Relaxed point defects in Y2Si2O7 (Pnma)

Each is one defect in a periodic cell, named by the atoms that it adds and removes. Nearby atoms may have rearranged, and its site needn't be the most stable one. Unless it was free, the lattice is the bulk crystal's, which may come from another functional.

N in place of one O atom (NO55Si16Y16, charge +1, atomic moments summing to 1.5 μB), loosely relaxed in r2SCAN:
88
Lattice="0 8.1529 -5.0322 0 8.1529 5.0322 13.6817 0 0" pbc="T T T"
Y 8.595 8.052 -4.268
O 6.19 7.509 -3.995
O 13.03 7.495 -3.559
Y 1.688 8.062 -3.315
O 8.341 10.189 -3.257
Si 4.274 10.191 -3.192
Si 6.296 6.146 -3.135
O 7.935 6.141 -2.814
O 11.564 10.19 -2.842
O 10.029 7.468 -2.468
O 3.685 8.849 -2.539
N 5.876 10.19 -2.484
O 3.687 11.535 -2.542
O 10.016 4.782 -2.444
O 2.112 6.108 -2.188
Si 9.327 6.136 -1.895
Si 7.518 10.188 -1.871
Y 11.972 3.997 -1.708
O 5.468 6.13 -1.746
Y 11.966 8.232 -1.703
Y 11.967 12.149 -1.703
O 0.662 3.413 -1.456
O 0.655 8.81 -1.458
O 0.655 11.567 -1.46
O 7.482 3.411 -1.053
O 7.46 8.81 -1.048
O 7.461 11.565 -1.046
Y 5.112 4.014 -0.849
O 12.287 6.112 -0.76
O 12.288 14.27 -0.759
Y 5.08 8.14 -0.713
Y 5.08 12.24 -0.713
Si 0.57 2.036 -0.615
Si 2.453 6.087 -0.618
Si 0.553 10.189 -0.622
Si 2.453 14.291 -0.618
O 12.609 2.037 -0.295
O 8.964 6.138 -0.328
O 12.589 10.19 -0.3
O 8.964 14.241 -0.328
O 3.173 4.752 -0.063
O 3.175 15.623 -0.061
O 10.513 0.701 0.049
O 3.161 7.424 -0.046
O 3.158 12.951 -0.049
O 10.515 3.377 0.051
O 10.485 8.856 0.059
O 10.488 11.529 0.062
O 4.619 2.037 0.273
O 1.073 6.098 0.305
O 4.763 10.19 0.279
O 1.073 14.282 0.305
Si 11.217 2.038 0.62
Si 13.11 6.113 0.63
Si 11.201 10.191 0.622
Si 13.11 14.27 0.63
O 1.398 2.036 0.778
Y 8.594 4.173 0.765
Y 8.579 8.071 0.848
O 1.377 10.189 0.768
Y 8.578 12.308 0.849
O 6.189 4.721 1.036
O 6.2 7.476 1.082
O 6.2 12.907 1.079
O 13.03 4.736 1.475
O 13.025 7.494 1.463
O 13.025 12.89 1.465
Y 1.687 4.164 1.717
Y 1.699 8.078 1.711
O 8.22 10.189 1.748
Y 1.698 12.3 1.711
Si 6.296 6.083 1.897
Si 4.378 10.191 1.856
O 7.935 6.085 2.218
O 11.557 10.19 2.19
O 3.674 8.847 2.402
O 3.677 11.538 2.4
O 10.026 4.753 2.567
O 10.018 7.44 2.585
O 2.112 6.119 2.844
O 5.752 10.19 2.799
Si 9.327 6.088 3.137
Si 7.393 10.189 3.136
O 5.468 6.099 3.286
Y 11.972 8.231 3.324
O 0.662 8.81 3.578
O 7.482 8.812 3.977
Y 5.111 8.214 4.183

N in place of one O atom (NO55Si16Y16, charge +3, atomic moments summing to 1.5 μB), loosely relaxed in r2SCAN:
88
Lattice="0 8.1529 -5.0322 0 8.1529 5.0322 13.6817 0 0" pbc="T T T"
Y 8.588 8.089 -4.221
O 6.255 7.517 -4.071
O 3.595 7.86 -4.118
O 12.92 7.383 -3.541
Y 1.309 8.02 -3.326
O 8.181 10.205 -3.263
Si 4.536 10.355 -3.314
Si 6.302 6.181 -3.167
N 3.804 8.635 -3.142
O 11.58 10.159 -2.857
O 7.928 6.132 -2.828
O 3.565 11.429 -2.673
O 10.028 4.807 -2.449
O 9.988 7.497 -2.417
O 2.091 6.224 -2.247
O 5.703 10.142 -2.202
Si 9.3 6.132 -1.887
Si 7.386 10.211 -1.863
O 5.472 6.263 -1.778
Y 11.851 12.167 -1.807
Y 11.878 8.254 -1.65
Y 11.91 4.023 -1.645
O 0.699 9.051 -1.518
O 0.741 3.45 -1.223
O 0.875 11.851 -1.236
O 7.522 3.459 -1.121
Y 5.234 4.105 -0.973
O 7.489 8.849 -0.999
O 7.399 11.59 -1.027
Si 1.809 13.266 -0.899
O 12.297 6.151 -0.746
Si 2.508 6.26 -0.693
Y 5.07 12.164 -0.699
O 12.192 14.186 -0.749
Si 0.529 1.973 -0.597
Y 5.257 8.23 -0.629
Si 0.606 10.321 -0.525
O 12.584 1.992 -0.312
O 8.942 6.129 -0.32
O 12.646 10.377 -0.327
O 8.93 14.278 -0.331
O 3.251 4.908 -0.199
O 3.175 7.615 -0.149
O 10.498 0.676 0.039
O 10.496 11.576 0.047
O 3.044 12.775 -0.013
O 10.501 3.364 0.092
O 10.59 8.906 0.099
O 4.889 2.124 0.184
O 1.115 6.183 0.218
O 0.972 14.189 0.194
O 4.656 10.169 0.355
Si 11.196 2.006 0.612
Si 13.159 6.126 0.617
Si 11.259 10.284 0.634
Si 13.008 14.149 0.638
O 1.351 1.911 0.8
Y 8.542 4.149 0.785
Y 8.637 8.09 0.821
Y 8.565 12.327 0.801
O 1.376 10.203 0.876
O 6.144 4.732 1.015
O 6.113 12.91 1.125
O 6.169 7.514 1.191
Y 1.74 4.093 1.252
O 13.111 4.709 1.414
O 13.083 7.47 1.505
O 13.042 12.816 1.54
O 8.296 10.208 1.716
Y 1.737 8.015 1.784
Si 6.277 6.062 1.917
Si 4.358 10.152 1.936
Y 1.739 12.296 1.94
O 7.91 6.083 2.207
O 11.621 10.231 2.197
O 3.674 11.491 2.517
O 9.962 4.751 2.566
O 10.017 7.421 2.56
O 3.687 8.804 2.555
O 2.009 5.851 2.739
O 5.813 10.177 2.74
Si 9.281 6.103 3.137
Si 7.455 10.225 3.087
O 5.456 6.056 3.314
Y 11.926 8.215 3.293
O 0.68 8.765 3.601
O 7.546 8.846 3.938
Y 5.365 8.214 4.076

N in place of one O atom (NO55Si16Y16, charge +2, atomic moments summing to 0.7 μB), loosely relaxed in r2SCAN:
88
Lattice="0 8.1529 -5.0322 0 8.1529 5.0322 13.6817 0 0" pbc="T T T"
O 3.567 8.016 -4.254
Y 8.568 8.088 -4.211
O 6.266 7.526 -4.027
O 12.961 7.398 -3.546
Y 1.474 7.995 -3.336
O 8.186 10.216 -3.271
Si 4.503 10.278 -3.307
Si 6.3 6.169 -3.161
N 3.644 8.748 -3.107
O 11.559 10.168 -2.858
O 7.932 6.113 -2.819
O 3.615 11.46 -2.678
O 10.035 4.797 -2.457
O 10.009 7.483 -2.43
O 2.103 6.167 -2.213
O 5.711 10.146 -2.192
Si 9.314 6.126 -1.893
Si 7.383 10.211 -1.874
O 5.47 6.235 -1.775
Y 11.839 12.173 -1.799
Y 11.916 4.015 -1.651
Y 11.929 8.248 -1.684
O 0.678 9.024 -1.511
O 0.714 3.435 -1.245
O 0.9 11.834 -1.241
O 7.527 3.451 -1.125
O 7.504 8.844 -1.022
O 7.416 11.59 -1.035
Y 5.234 4.088 -0.941
Si 1.828 13.251 -0.889
Y 5.075 12.166 -0.759
O 12.304 6.139 -0.742
Si 2.513 6.223 -0.662
Y 5.215 8.239 -0.699
O 12.213 14.19 -0.743
Si 0.507 1.972 -0.584
Si 0.612 10.3 -0.534
O 12.556 1.994 -0.323
O 8.962 6.126 -0.324
O 12.649 10.396 -0.333
O 8.935 14.278 -0.327
O 3.251 4.869 -0.169
O 3.181 7.567 -0.094
O 10.482 0.68 0.039
O 10.483 11.561 0.044
O 3.064 12.755 -0.012
O 10.485 3.372 0.088
O 10.606 8.891 0.078
O 4.957 2.169 0.204
O 1.114 6.153 0.241
O 0.995 14.16 0.212
O 4.659 10.175 0.341
Si 11.175 2.013 0.612
Si 13.158 6.111 0.627
Si 11.26 10.271 0.62
Si 13.03 14.165 0.649
O 1.294 1.935 0.822
Y 8.523 4.162 0.786
Y 8.628 8.093 0.798
Y 8.551 12.318 0.807
O 1.373 10.187 0.874
O 6.174 4.772 1.011
O 6.183 7.532 1.113
O 6.124 12.918 1.09
Y 1.758 4.068 1.292
O 13.097 4.7 1.431
O 13.082 7.458 1.513
O 13.035 12.824 1.544
O 8.289 10.192 1.728
Y 1.741 8.007 1.794
Si 6.272 6.115 1.9
Si 4.364 10.152 1.923
Y 1.743 12.278 1.941
O 7.907 6.129 2.209
O 11.621 10.222 2.185
O 3.676 8.814 2.542
O 3.679 11.489 2.516
O 9.951 4.766 2.567
O 10.022 7.433 2.562
O 5.808 10.173 2.739
O 2.013 5.85 2.756
Si 9.275 6.122 3.139
Si 7.442 10.204 3.1
O 5.446 6.099 3.292
Y 11.93 8.214 3.301
O 0.666 8.766 3.608
O 7.526 8.84 3.967
Y 5.269 8.244 4.175

N in place of one O atom (NO55Si16Y16, atomic moments summing to 0.8 μB), loosely relaxed in r2SCAN:
88
Lattice="0 8.1529 -5.0322 0 8.1529 5.0322 13.6817 0 0" pbc="T T T"
Y 8.571 8.073 -4.236
O 6.195 7.498 -3.99
O 13.03 7.492 -3.576
Y 1.711 8.072 -3.333
O 8.345 10.188 -3.276
Si 4.345 10.187 -3.181
Si 6.286 6.126 -3.138
O 11.57 10.188 -2.856
O 7.931 6.117 -2.822
O 3.66 8.842 -2.591
O 3.676 11.54 -2.59
O 10.015 4.763 -2.463
O 10.037 7.44 -2.475
N 5.79 10.17 -2.268
O 2.113 6.114 -2.191
Si 9.321 6.111 -1.905
Si 7.465 10.183 -1.913
O 5.46 6.129 -1.751
Y 11.96 3.996 -1.716
Y 11.963 8.228 -1.719
Y 11.964 12.15 -1.721
O 0.646 3.412 -1.466
O 0.651 8.808 -1.469
O 0.656 11.564 -1.473
O 7.486 3.41 -1.053
O 7.53 8.792 -1.081
O 7.507 11.575 -1.08
Y 5.115 4.006 -0.811
O 12.301 6.112 -0.772
Y 5.102 8.239 -0.77
Y 5.101 12.146 -0.768
O 12.299 14.266 -0.773
Si 0.55 2.035 -0.627
Si 2.47 6.121 -0.623
Si 0.554 10.188 -0.633
Si 2.469 14.257 -0.622
O 12.588 2.036 -0.314
O 8.97 6.114 -0.335
O 12.591 10.193 -0.314
O 8.966 14.261 -0.335
O 3.182 4.787 -0.058
O 3.166 7.465 -0.06
O 3.163 12.911 -0.062
O 3.182 15.588 -0.057
O 10.502 0.696 0.044
O 10.506 3.381 0.048
O 10.5 8.849 0.049
O 10.495 11.529 0.049
O 4.625 2.036 0.262
O 1.083 6.115 0.299
O 1.081 14.262 0.298
O 4.69 10.192 0.352
Si 11.2 2.037 0.611
Si 13.121 6.113 0.619
Si 11.202 10.19 0.608
Si 13.119 14.266 0.619
O 1.368 2.036 0.767
Y 8.569 4.15 0.797
Y 8.566 8.07 0.804
O 1.369 10.188 0.763
Y 8.562 12.305 0.805
O 6.196 4.736 1.036
O 6.192 7.491 1.061
O 6.189 12.895 1.059
O 13.034 4.736 1.46
O 13.025 7.49 1.459
O 13.022 12.89 1.46
Y 1.715 4.151 1.7
Y 1.703 8.074 1.711
O 8.203 10.188 1.741
Y 1.701 12.303 1.711
Si 6.286 6.104 1.892
Si 4.342 10.191 1.921
O 7.931 6.108 2.21
O 11.56 10.19 2.176
O 3.641 8.847 2.469
O 3.643 11.537 2.467
O 10.031 4.777 2.564
O 10.019 7.455 2.569
O 2.115 6.109 2.841
O 5.743 10.189 2.816
Si 9.321 6.11 3.129
Si 7.386 10.188 3.137
O 5.46 6.1 3.28
Y 11.96 8.23 3.316
O 0.647 8.808 3.569
O 7.485 8.812 3.978
Y 5.114 8.221 4.221

N in place of one O atom (NO111Si32Y32, charge -1), relaxed in r2SCAN:
176
Lattice="0 8.1529 -10.0644 0 8.1529 10.0644 13.6817 0 0" pbc="T T T"
Y 8.549 8.156 -9.239
O 6.159 7.481 -9.019
O 13.037 7.487 -8.597
Y 1.718 8.081 -8.355
O 3.646 8.851 -7.605
O 10.042 7.436 -7.484
O 2.124 6.118 -7.214
O 5.731 10.191 -7.212
Si 7.433 10.191 -6.959
Si 9.311 6.111 -6.936
O 5.461 6.113 -6.778
Y 11.952 8.237 -6.753
O 0.654 8.813 -6.494
O 7.444 8.83 -6.03
O 12.311 6.114 -5.802
Y 5.143 8.253 -5.84
Si 0.551 10.191 -5.657
Si 2.484 6.122 -5.646
O 8.954 6.109 -5.366
O 12.59 10.191 -5.338
O 3.184 4.777 -5.09
O 3.185 7.46 -5.083
O 10.496 8.85 -4.974
O 10.496 11.532 -4.973
O 1.092 6.117 -4.728
O 4.682 10.191 -4.685
Si 13.129 6.115 -4.41
Si 11.201 10.191 -4.419
O 1.369 10.191 -4.262
Y 8.554 4.162 -4.212
Y 8.541 8.082 -4.242
Y 8.54 12.3 -4.241
O 6.182 4.743 -3.98
O 6.169 7.497 -3.962
O 6.169 12.885 -3.962
O 13.033 4.737 -3.572
O 13.032 7.49 -3.567
O 13.032 12.893 -3.568
Y 1.714 4.157 -3.323
Y 1.715 8.077 -3.324
O 8.221 10.191 -3.267
Y 1.715 12.305 -3.324
Si 6.281 6.117 -3.134
Si 4.347 10.191 -3.116
O 11.565 10.19 -2.851
O 7.926 6.121 -2.822
O 3.647 3.379 -2.576
O 3.643 11.53 -2.551
O 10.029 4.79 -2.467
O 10.025 7.463 -2.469
O 3.643 8.853 -2.55
O 10.025 12.92 -2.469
O 5.738 2.038 -2.221
O 2.119 6.117 -2.182
O 5.744 10.191 -2.208
O 2.119 14.264 -2.182
Si 7.387 2.038 -1.91
Si 9.316 6.126 -1.899
Si 7.389 10.191 -1.885
Si 9.316 14.257 -1.899
Y 11.956 3.997 -1.704
O 5.458 6.112 -1.742
Y 11.957 8.228 -1.716
Y 11.956 12.153 -1.717
O 5.458 14.271 -1.743
O 0.655 3.415 -1.471
O 0.65 8.813 -1.465
O 0.65 11.568 -1.466
O 7.482 3.432 -1.102
O 7.479 8.816 -1.042
O 7.48 11.567 -1.043
Y 5.133 3.992 -0.8
O 12.315 6.119 -0.769
Y 5.127 8.225 -0.802
Y 5.126 12.156 -0.802
O 12.314 14.263 -0.769
Si 0.549 2.038 -0.629
Si 2.479 6.113 -0.614
Si 0.552 10.191 -0.627
Si 2.478 14.268 -0.614
O 12.593 2.038 -0.315
O 8.966 6.143 -0.336
O 12.591 10.191 -0.306
O 8.965 14.24 -0.337
O 3.178 4.77 -0.061
O 3.187 7.451 -0.051
O 3.186 12.931 -0.051
O 3.178 15.612 -0.062
O 10.527 0.683 0.037
O 10.528 3.394 0.036
O 10.498 8.851 0.057
O 10.499 11.532 0.056
O 4.711 2.038 0.336
O 1.092 6.122 0.307
O 4.714 10.191 0.335
O 1.091 14.26 0.307
Si 11.191 2.039 0.611
Si 13.129 6.117 0.626
Si 11.202 10.192 0.615
Si 13.129 14.265 0.626
O 1.373 2.039 0.762
Y 8.549 4.074 0.825
Y 8.557 8.061 0.802
O 1.373 10.191 0.766
Y 8.557 12.322 0.801
O 6.16 4.748 1.046
O 6.185 7.5 1.063
O 6.184 12.882 1.062
O 13.038 4.743 1.469
O 13.029 7.494 1.467
O 13.028 12.889 1.468
N 8.285 2.039 1.701
Y 1.719 4.149 1.71
Y 1.716 8.073 1.711
Y 1.716 12.31 1.712
O 8.216 10.191 1.755
Si 4.369 2.038 1.911
Si 6.282 6.113 1.892
Si 4.361 10.191 1.904
Si 6.282 14.269 1.892
O 11.601 2.039 2.169
O 7.922 6.111 2.217
O 11.563 10.192 2.183
O 7.922 14.271 2.216
O 3.646 3.377 2.459
O 3.653 8.852 2.463
O 3.653 11.53 2.463
O 10.042 4.792 2.581
O 10.012 7.467 2.579
O 10.011 12.915 2.579
O 5.749 10.191 2.823
O 2.124 6.114 2.85
Si 9.311 6.117 3.129
Si 7.396 10.191 3.145
Y 11.953 3.992 3.312
O 5.461 6.115 3.287
Y 11.954 8.227 3.322
Y 11.954 12.155 3.322
O 0.655 3.416 3.571
O 0.648 8.815 3.566
O 0.648 11.568 3.566
O 7.443 3.397 4.036
O 7.486 8.815 3.989
O 7.486 11.566 3.99
Y 5.143 3.976 4.224
Y 5.126 8.223 4.227
Y 5.126 12.16 4.227
O 12.311 6.116 4.262
Si 2.485 6.109 4.419
Si 0.548 10.191 4.405
O 8.955 6.119 4.699
O 12.586 10.191 4.724
O 3.185 4.77 4.981
O 3.184 7.453 4.976
O 10.493 8.85 5.089
O 10.493 11.532 5.09
O 1.093 6.113 5.336
O 4.706 10.191 5.359
Si 11.197 10.191 5.646
Si 13.129 6.115 5.654
O 1.37 10.191 5.797
Y 8.554 8.068 5.851
O 6.181 7.487 6.085
O 13.033 7.493 6.493
Y 1.714 8.073 6.742
O 8.207 10.191 6.758
Si 6.28 6.112 6.93
Si 4.352 10.191 6.929
O 7.925 6.109 7.242
O 11.557 10.19 7.212
O 3.646 8.852 7.489
O 10.028 7.441 7.597
Y 11.956 8.232 8.361
O 0.655 8.814 8.595
O 7.482 8.796 8.962
Y 5.133 8.236 9.264
